Relaxed structures: P41212 MgAs4(101) on P63mc BeO(10-10)

1 cell of MgAs4(101) on 8 of BeO(10-10), with [010] along [1-210]; the film is strained by +4.3% and −0.4% in the plane and −1.1% along its normal. The learned potential PET-MAD placed the film on the substrate, for up to three pairs of terminations. DFT then relaxed up to 6 Å on each side of the interface, with the rest of the substrate held and the rest of the film rigid, and the same atoms of each slab alone.

The interface (80 As, 112 Be, 20 Mg and 112 O atoms), relaxed in r2SCAN+rVV10:
324
Lattice="5.3774 0 0 0 17.4649 0 0 0 56" pbc="T T F"
O 2.688 2.743 6.819
O 5.376 2.743 6.819
O 2.688 7.109 6.819
O 5.376 7.109 6.819
O 2.688 11.476 6.819
O 5.376 11.476 6.819
O 2.688 15.842 6.819
O 5.376 15.842 6.819
Be 2.687 4.226 7.041
Be 5.376 4.226 7.041
Be 2.687 8.592 7.041
Be 5.376 8.592 7.041
Be 2.687 12.959 7.041
Be 5.376 12.959 7.041
Be 2.687 17.325 7.041
Be 5.376 17.325 7.041
O 1.342 0.538 7.518
O 4.031 0.538 7.518
Be 1.344 2.197 7.453
Be 4.032 2.197 7.453
O 1.342 4.905 7.518
O 4.031 4.905 7.518
Be 1.344 6.563 7.453
Be 4.032 6.563 7.453
O 1.342 9.271 7.518
O 4.031 9.271 7.518
Be 1.344 10.929 7.453
Be 4.032 10.929 7.453
O 1.342 13.637 7.518
O 4.031 13.637 7.518
Be 1.344 15.296 7.453
Be 4.032 15.296 7.453
O 1.343 2.722 9.111
O 4.032 2.722 9.111
Be 1.344 4.351 9.142
Be 4.033 4.351 9.142
O 1.343 7.088 9.111
O 4.032 7.088 9.111
Be 1.344 8.717 9.142
Be 4.033 8.717 9.142
O 1.343 11.454 9.111
O 4.032 11.454 9.111
Be 1.344 13.084 9.142
Be 4.033 13.084 9.142
O 1.343 15.821 9.111
O 4.032 15.821 9.111
Be 1.344 17.45 9.142
Be 4.033 17.45 9.142
O 0 0.537 9.869
O 2.689 0.537 9.869
Be 0 2.193 9.863
Be 2.688 2.193 9.863
O 0 4.903 9.869
O 2.689 4.903 9.869
Be 0 6.559 9.863
Be 2.688 6.559 9.863
O 0 9.27 9.869
O 2.689 9.27 9.869
Be 0 10.925 9.863
Be 2.688 10.925 9.863
O 0 13.636 9.869
O 2.689 13.636 9.869
Be 0 15.292 9.863
Be 2.688 15.292 9.863
Be 0 0 11.424
Be 2.689 0 11.424
O 0 2.716 11.424
O 2.689 2.716 11.424
Be 0 4.366 11.424
Be 2.689 4.366 11.424
O 0 7.082 11.424
O 2.689 7.082 11.424
Be 0 8.732 11.424
Be 2.689 8.732 11.424
O 0 11.448 11.424
O 2.689 11.448 11.424
Be 0 13.098 11.424
Be 2.689 13.098 11.424
O 0 15.815 11.424
O 2.689 15.815 11.424
O 1.344 0.533 12.2
O 4.033 0.533 12.2
Be 1.344 2.183 12.2
Be 4.033 2.183 12.2
O 1.344 4.899 12.2
O 4.033 4.899 12.2
Be 1.344 6.549 12.2
Be 4.033 6.549 12.2
O 1.344 9.265 12.2
O 4.033 9.265 12.2
Be 1.344 10.915 12.2
Be 4.033 10.915 12.2
O 1.344 13.632 12.2
O 4.033 13.632 12.2
Be 1.344 15.282 12.2
Be 4.033 15.282 12.2
Be 1.344 0 13.752
Be 4.033 0 13.752
O 1.344 2.716 13.752
O 4.033 2.716 13.752
Be 1.344 4.366 13.752
Be 4.033 4.366 13.752
O 1.344 7.082 13.752
O 4.033 7.082 13.752
Be 1.344 8.732 13.752
Be 4.033 8.732 13.752
O 1.344 11.448 13.752
O 4.033 11.448 13.752
Be 1.344 13.098 13.752
Be 4.033 13.098 13.752
O 1.344 15.815 13.752
O 4.033 15.815 13.752
O 0 0.533 14.529
O 2.689 0.533 14.529
Be 0 2.183 14.529
Be 2.689 2.183 14.529
O 0 4.899 14.529
O 2.689 4.899 14.529
Be 0 6.549 14.529
Be 2.689 6.549 14.529
O 0 9.265 14.529
O 2.689 9.265 14.529
Be 0 10.915 14.529
Be 2.689 10.915 14.529
O 0 13.632 14.529
O 2.689 13.632 14.529
Be 0 15.282 14.529
Be 2.689 15.282 14.529
Be 0 0 16.081
Be 2.689 0 16.081
O 0 2.716 16.081
O 2.689 2.716 16.081
Be 0 4.366 16.081
Be 2.689 4.366 16.081
O 0 7.082 16.081
O 2.689 7.082 16.081
Be 0 8.732 16.081
Be 2.689 8.732 16.081
O 0 11.448 16.081
O 2.689 11.448 16.081
Be 0 13.098 16.081
Be 2.689 13.098 16.081
O 0 15.815 16.081
O 2.689 15.815 16.081
O 1.344 0.533 16.857
O 4.033 0.533 16.857
Be 1.344 2.183 16.857
Be 4.033 2.183 16.857
O 1.344 4.899 16.857
O 4.033 4.899 16.857
Be 1.344 6.549 16.857
Be 4.033 6.549 16.857
O 1.344 9.265 16.857
O 4.033 9.265 16.857
Be 1.344 10.915 16.857
Be 4.033 10.915 16.857
O 1.344 13.632 16.857
O 4.033 13.632 16.857
Be 1.344 15.282 16.857
Be 4.033 15.282 16.857
Be 1.345 0.014 18.423
Be 4.032 0.012 18.424
O 1.345 2.713 18.416
O 4.032 2.713 18.415
Be 1.345 4.369 18.423
Be 4.03 4.369 18.424
O 1.342 7.081 18.416
O 4.028 7.083 18.414
Be 1.35 8.733 18.398
Be 4.016 8.735 18.4
O 1.345 11.454 18.418
O 4.028 11.455 18.412
Be 1.348 13.109 18.434
Be 4.029 13.111 18.429
O 1.346 15.811 18.416
O 4.03 15.81 18.422
Be 5.368 6.506 19.145
O 5.373 9.273 19.124
O 0 0.535 19.168
O 2.689 0.532 19.172
Be 2.688 2.165 19.154
Be 5.377 2.167 19.152
O 2.687 4.897 19.17
O 5.376 4.893 19.166
Be 2.69 6.517 19.156
O 2.679 9.264 19.179
Be 2.697 10.909 19.172
Be 5.365 10.922 19.158
O 2.696 13.635 19.218
O 5.371 13.637 19.203
Be 0.006 15.28 19.159
Be 2.68 15.275 19.169
Be 5.356 8.714 20.634
Be 0.006 0.027 20.834
Be 2.684 0.025 20.849
O 2.69 2.713 20.776
O 5.375 2.713 20.774
Be 5.37 4.368 20.845
O 2.678 7.072 20.775
O 5.372 7.068 20.755
Be 2.679 8.712 20.799
O 2.686 11.441 20.773
O 5.377 11.455 20.754
Be 0.021 13.112 20.824
O 0.006 15.824 20.759
O 2.679 15.82 20.793
Be 2.691 4.368 20.85
Be 2.674 13.106 20.874
Be 4.033 2.046 21.277
Be 1.344 2.054 21.276
Be 1.341 6.383 21.26
Be 1.338 10.794 21.269
Be 4.038 15.218 21.267
Be 4.022 6.41 21.363
O 4.062 9.227 21.406
O 1.273 9.257 21.441
Be 1.333 15.189 21.386
O 1.343 0.572 21.457
O 4.037 0.559 21.461
O 1.339 4.909 21.464
O 4.032 4.913 21.463
Be 4.033 10.824 21.491
O 1.336 13.666 21.516
O 4.047 13.711 21.583
Mg 5.251 8.949 23.125
Mg 4.449 13.656 23.669
As 4.051 11.156 23.766
As 0.401 15.905 24.199
As 3.937 6.984 24.329
As 1.984 10.1 24.31
As 3.917 17.43 24.806
As 0.787 11.879 25.405
As 0.454 6.103 25.62
As 2.661 13.424 25.765
As 3.191 8.719 25.918
As 5.183 1.729 25.967
As 3.487 3.304 25.999
As 1.156 15.26 26.434
As 2.975 16.805 26.998
As 1.253 7.875 27.112
As 4.475 5.058 27.424
Mg 5.162 10.28 27.381
As 3.704 12.662 27.817
Mg 1.925 1.713 27.874
Mg 4.549 15.161 28.59
As 0.997 4.206 28.689
As 1.785 11.727 28.968
Mg 2.464 6.56 29.117
As 0.297 0.109 29.356
As 4.027 8.85 29.359
As 3.905 1.675 29.988
As 0.72 13.516 30.262
As 3.15 10.647 30.748
As 2.578 15.033 30.702
As 5.266 3.622 30.801
As 0.462 8.001 30.76
As 3.403 5.132 31.242
As 1.216 16.977 31.521
As 2.986 1.078 32.15
As 1.337 9.8 32.148
Mg 5.156 12.092 32.391
As 4.464 6.924 32.534
As 3.676 14.418 32.785
Mg 1.901 3.554 32.92
Mg 4.593 16.91 33.643
As 0.984 6.056 33.773
As 1.785 13.544 34.025
Mg 2.464 8.377 34.174
As 0.297 1.927 34.413
As 4.027 10.667 34.417
As 3.905 3.493 35.045
As 0.72 15.334 35.319
As 0.462 9.818 35.818
As 3.15 12.465 35.805
As 2.578 16.851 35.76
As 5.266 5.44 35.858
As 3.403 6.949 36.299
As 1.216 1.33 36.578
As 2.986 2.895 37.207
As 1.337 11.618 37.205
Mg 5.156 13.909 37.448
As 4.464 8.742 37.592
As 3.676 16.236 37.842
Mg 1.901 5.372 37.978
Mg 4.593 1.263 38.7
As 0.984 7.873 38.831
As 1.785 15.362 39.082
Mg 2.464 10.195 39.231
As 0.297 3.744 39.471
As 4.027 12.485 39.474
As 3.905 5.311 40.103
As 0.72 17.152 40.376
As 2.578 1.203 40.817
As 5.266 7.257 40.915
As 0.462 11.636 40.875
As 3.15 14.282 40.862
As 3.403 8.767 41.356
As 1.216 3.147 41.635
As 2.986 4.713 42.264
As 1.337 13.436 42.262
Mg 5.156 15.727 42.505
As 4.464 10.559 42.649
As 3.676 0.589 42.899
Mg 1.868 7.146 43.023
Mg 4.587 3.118 43.77
As 1.015 9.677 43.776
As 1.792 17.227 44.202
Mg 2.482 12.052 44.25
As 0.249 5.561 44.542
As 4.036 14.309 44.548
As 3.831 7.111 45.102
As 0.871 1.642 45.457
As 2.637 3.14 45.747
As 5.213 9.025 45.776
As 0.503 13.408 45.868
As 3.185 16.1 45.978
As 3.458 10.577 46.267
As 1.281 4.966 46.688
As 2.996 6.595 47.313
As 1.331 15.194 47.306
Mg 1.793 9.03 47.593
As 4.7 12.115 47.677
Mg 2.341 13.025 48.417
As 0.878 11.02 49.114

The strained slab of P41212 MgAs4(101) alone (80 As and 20 Mg atoms), relaxed in r2SCAN+rVV10:
100
Lattice="5.3774 0 0 0 17.4649 0 0 0 40.32" pbc="T T F"
As 3.364 11.159 6.782
Mg 4.859 9.181 7.515
As 1.834 10.089 8.269
Mg 4.327 13.148 8.29
As 3.814 7.027 8.629
As 0.135 15.635 8.624
As 3.716 17.205 9.251
As 0.611 11.634 9.694
As 0.325 6.143 9.933
As 3.014 8.802 10.083
As 2.378 13.18 10.164
As 3.384 3.217 10.346
As 4.947 1.533 10.455
As 0.955 15.077 10.826
As 1.169 7.895 11.413
As 2.765 16.627 11.433
As 4.365 5.019 11.74
Mg 4.996 10.159 11.709
Mg 1.787 1.596 12.246
As 3.54 12.533 12.175
As 0.857 4.121 13.028
Mg 4.396 15.028 12.958
As 1.631 11.626 13.321
Mg 2.311 6.459 13.47
As 0.143 0.008 13.709
As 3.873 8.749 13.713
As 3.752 1.575 14.341
As 0.567 13.416 14.615
As 0.309 7.9 15.114
As 2.997 10.546 15.101
As 2.424 14.932 15.056
As 5.113 3.521 15.154
As 3.25 5.031 15.595
As 1.063 16.876 15.874
As 2.833 0.977 16.503
As 1.184 9.7 16.501
Mg 5.003 11.991 16.744
As 4.31 6.823 16.888
As 3.523 14.318 17.138
Mg 1.748 3.454 17.274
Mg 4.44 16.809 17.996
As 0.831 5.955 18.126
As 1.631 13.444 18.378
Mg 2.311 8.276 18.527
As 0.143 1.826 18.767
As 3.873 10.566 18.77
As 3.752 3.392 19.399
As 0.567 15.233 19.672
As 2.424 16.75 20.113
As 5.113 5.339 20.211
As 0.309 9.717 20.171
As 2.997 12.364 20.158
As 3.25 6.848 20.652
As 1.063 1.229 20.931
As 2.833 2.795 21.56
As 1.184 11.517 21.558
Mg 5.003 13.808 21.801
As 4.31 8.641 21.945
As 3.523 16.135 22.195
Mg 1.748 5.271 22.331
Mg 4.44 1.162 23.053
As 0.831 7.773 23.184
As 1.631 15.261 23.436
Mg 2.311 10.094 23.584
As 0.143 3.643 23.824
As 3.873 12.384 23.827
As 3.752 5.21 24.456
As 0.567 17.051 24.729
As 2.424 1.102 25.17
As 0.309 11.535 25.228
As 2.997 14.181 25.216
As 5.113 7.157 25.268
As 3.25 8.666 25.71
As 1.063 3.046 25.988
As 2.833 4.612 26.617
As 1.184 13.335 26.615
Mg 5.003 15.626 26.858
As 4.31 10.458 27.002
As 3.523 0.488 27.252
Mg 1.715 7.045 27.377
Mg 4.434 3.017 28.123
As 0.862 9.576 28.129
Mg 2.329 11.951 28.603
As 1.638 17.126 28.555
As 0.096 5.46 28.895
As 3.883 14.208 28.901
As 3.677 7.01 29.455
As 0.718 1.541 29.81
As 2.484 3.039 30.1
As 5.059 8.924 30.129
As 0.35 13.307 30.221
As 3.032 15.999 30.331
As 3.305 10.476 30.62
As 1.128 4.865 31.041
As 2.843 6.495 31.666
As 1.177 15.094 31.659
Mg 1.64 8.929 31.946
As 4.547 12.014 32.03
Mg 2.188 12.924 32.77
As 0.725 10.919 33.467
